Relaxed structures from a DFT study of these cases:
- a 2-atom Pt cluster on bare TaC(100)
- a single Pt adatom on bare TaC(100)
- a 3-atom Pt cluster on bare TaC(100)
- a 4-atom Pt cluster on bare TaC(100)
- a 5-atom Pt cluster on bare TaC(100)
- a 6-atom Pt cluster on bare TaC(100)

They can include metastable forms and reference structures, such as a clean host or a free molecule. Learned potentials proposed many of the starting structures, and made any amorphous part.

A slab (C52Pt6Ta52), relaxed in RPBE with the first 52 atoms held:
110
Lattice="11.3545 0 0 0 11.3545 0 0 0 25.2" pbc="T T F"
C 0 0 2
Ta 2.184 0.437 2
C 4.367 0.873 2
Ta 6.551 1.31 2
C 8.734 1.747 2
Ta 10.918 2.184 2
C 1.747 2.62 2
Ta 3.93 3.057 2
C 6.114 3.494 2
Ta 8.298 3.93 2
C 10.481 4.367 2
Ta 1.31 4.804 2
C 3.494 5.24 2
Ta 5.677 5.677 2
C 7.861 6.114 2
Ta 10.044 6.551 2
C 0.873 6.987 2
Ta 3.057 7.424 2
C 5.24 7.861 2
Ta 7.424 8.298 2
C 9.608 8.734 2
Ta 0.437 9.171 2
C 2.62 9.608 2
Ta 4.804 10.044 2
C 6.987 10.481 2
Ta 9.171 10.918 2
Ta 0 0 4.227
C 2.184 0.437 4.227
Ta 4.367 0.873 4.227
C 6.551 1.31 4.227
Ta 8.734 1.747 4.227
C 10.918 2.184 4.227
Ta 1.747 2.62 4.227
C 3.93 3.057 4.227
Ta 6.114 3.494 4.227
C 8.298 3.93 4.227
Ta 10.481 4.367 4.227
C 1.31 4.804 4.227
Ta 3.494 5.24 4.227
C 5.677 5.677 4.227
Ta 7.861 6.114 4.227
C 10.044 6.551 4.227
Ta 0.873 6.987 4.227
C 3.057 7.424 4.227
Ta 5.24 7.861 4.227
C 7.424 8.298 4.227
Ta 9.608 8.734 4.227
C 0.437 9.171 4.227
Ta 2.62 9.608 4.227
C 4.804 10.044 4.227
Ta 6.987 10.481 4.227
C 9.171 10.918 4.227
Ta 2.182 0.448 6.435
Ta 6.542 1.323 6.437
Ta 10.923 2.186 6.441
Ta 5.673 5.659 6.435
Ta 3.057 7.42 6.41
Ta 7.436 8.299 6.43
Ta 0.428 9.165 6.422
Ta 4.806 10.049 6.418
Ta 9.176 10.919 6.425
C 4.366 0.874 6.502
C 8.729 1.741 6.53
C 1.749 2.613 6.539
Ta 3.925 3.067 6.469
C 6.111 3.492 6.537
Ta 8.292 3.928 6.458
C 10.482 4.367 6.511
Ta 1.32 4.797 6.464
C 3.495 5.248 6.542
C 7.855 6.117 6.524
Ta 10.047 6.549 6.455
C 0.878 6.99 6.527
C 5.245 7.862 6.497
C 9.608 8.735 6.521
C 2.62 9.61 6.498
C 6.987 10.483 6.499
C 0.001 11.35 6.524
Ta 4.394 0.821 8.613
C 10.922 2.15 8.62
C 8.27 3.929 8.636
C 1.315 4.819 8.648
C 10.037 6.582 8.638
Ta 5.239 7.883 8.591
Ta 9.601 8.759 8.645
Ta 2.629 9.614 8.589
Ta 6.983 10.465 8.597
Ta 0.007 11.319 8.647
Ta 8.696 1.674 8.669
Ta 1.765 2.541 8.728
C 3.964 3.012 8.675
Ta 6.117 3.48 8.71
Ta 10.478 4.37 8.686
Ta 3.509 5.32 8.704
Ta 7.794 6.168 8.659
Ta 0.907 7.055 8.669
C 2.187 0.418 8.791
C 6.55 1.295 8.798
C 5.673 5.689 8.795
C 3.066 7.437 8.785
C 7.419 8.305 8.803
C 0.443 9.182 8.799
C 4.806 10.034 8.804
C 9.164 10.909 8.8
Pt 10.89 2.384 10.618
Pt 3.603 3.365 10.632
Pt 8.481 3.979 10.632
Pt 10.183 6.304 10.63
Pt 1.226 4.757 10.683
Pt 10.481 4.307 12.42

A slab (C52Pt6Ta52), relaxed in PBEsol with the first 52 atoms held:
110
Lattice="11.3545 0 0 0 11.3545 0 0 0 25.2" pbc="T T F"
C 0 0 2
Ta 2.184 0.437 2
C 4.367 0.873 2
Ta 6.551 1.31 2
C 8.734 1.747 2
Ta 10.918 2.184 2
C 1.747 2.62 2
Ta 3.93 3.057 2
C 6.114 3.494 2
Ta 8.298 3.93 2
C 10.481 4.367 2
Ta 1.31 4.804 2
C 3.494 5.24 2
Ta 5.677 5.677 2
C 7.861 6.114 2
Ta 10.044 6.551 2
C 0.873 6.987 2
Ta 3.057 7.424 2
C 5.24 7.861 2
Ta 7.424 8.298 2
C 9.608 8.734 2
Ta 0.437 9.171 2
C 2.62 9.608 2
Ta 4.804 10.044 2
C 6.987 10.481 2
Ta 9.171 10.918 2
Ta 0 0 4.227
C 2.184 0.437 4.227
Ta 4.367 0.873 4.227
C 6.551 1.31 4.227
Ta 8.734 1.747 4.227
C 10.918 2.184 4.227
Ta 1.747 2.62 4.227
C 3.93 3.057 4.227
Ta 6.114 3.494 4.227
C 8.298 3.93 4.227
Ta 10.481 4.367 4.227
C 1.31 4.804 4.227
Ta 3.494 5.24 4.227
C 5.677 5.677 4.227
Ta 7.861 6.114 4.227
C 10.044 6.551 4.227
Ta 0.873 6.987 4.227
C 3.057 7.424 4.227
Ta 5.24 7.861 4.227
C 7.424 8.298 4.227
Ta 9.608 8.734 4.227
C 0.437 9.171 4.227
Ta 2.62 9.608 4.227
C 4.804 10.044 4.227
Ta 6.987 10.481 4.227
C 9.171 10.918 4.227
Ta 2.183 0.448 6.391
Ta 6.541 1.325 6.395
Ta 10.921 2.187 6.402
Ta 3.923 3.069 6.439
Ta 8.293 3.929 6.421
Ta 1.323 4.797 6.428
Ta 5.674 5.66 6.396
Ta 10.05 6.55 6.419
Ta 3.058 7.419 6.37
Ta 7.439 8.299 6.388
Ta 0.428 9.166 6.383
Ta 4.806 10.05 6.378
Ta 9.178 10.919 6.385
C 4.367 0.874 6.461
C 8.726 1.74 6.483
C 1.748 2.61 6.487
C 6.111 3.493 6.49
C 10.484 4.369 6.452
C 3.497 5.251 6.49
C 7.855 6.118 6.478
C 0.88 6.992 6.479
C 5.246 7.863 6.455
C 9.61 8.736 6.474
C 2.621 9.61 6.456
C 6.989 10.484 6.457
C 0.002 11.35 6.475
Ta 4.397 0.82 8.538
C 10.923 2.141 8.535
Ta 5.24 7.884 8.515
Ta 2.63 9.614 8.513
Ta 6.985 10.464 8.52
Ta 8.696 1.671 8.588
Ta 1.76 2.528 8.634
C 3.973 3.001 8.599
Ta 6.119 3.479 8.62
C 8.263 3.927 8.555
Ta 10.48 4.367 8.579
C 1.316 4.824 8.56
Ta 3.512 5.332 8.615
Ta 7.792 6.169 8.579
C 10.035 6.589 8.558
Ta 0.908 7.061 8.589
Ta 9.601 8.761 8.561
Ta 0.008 11.317 8.563
C 2.186 0.416 8.699
C 6.551 1.295 8.708
C 5.675 5.69 8.71
C 3.067 7.437 8.695
C 7.42 8.305 8.709
C 0.444 9.182 8.707
C 4.808 10.033 8.709
C 9.165 10.91 8.709
Pt 10.895 2.424 10.485
Pt 3.531 3.398 10.487
Pt 8.542 4 10.501
Pt 1.21 4.742 10.545
Pt 10.226 6.263 10.497
Pt 10.513 4.306 12.248
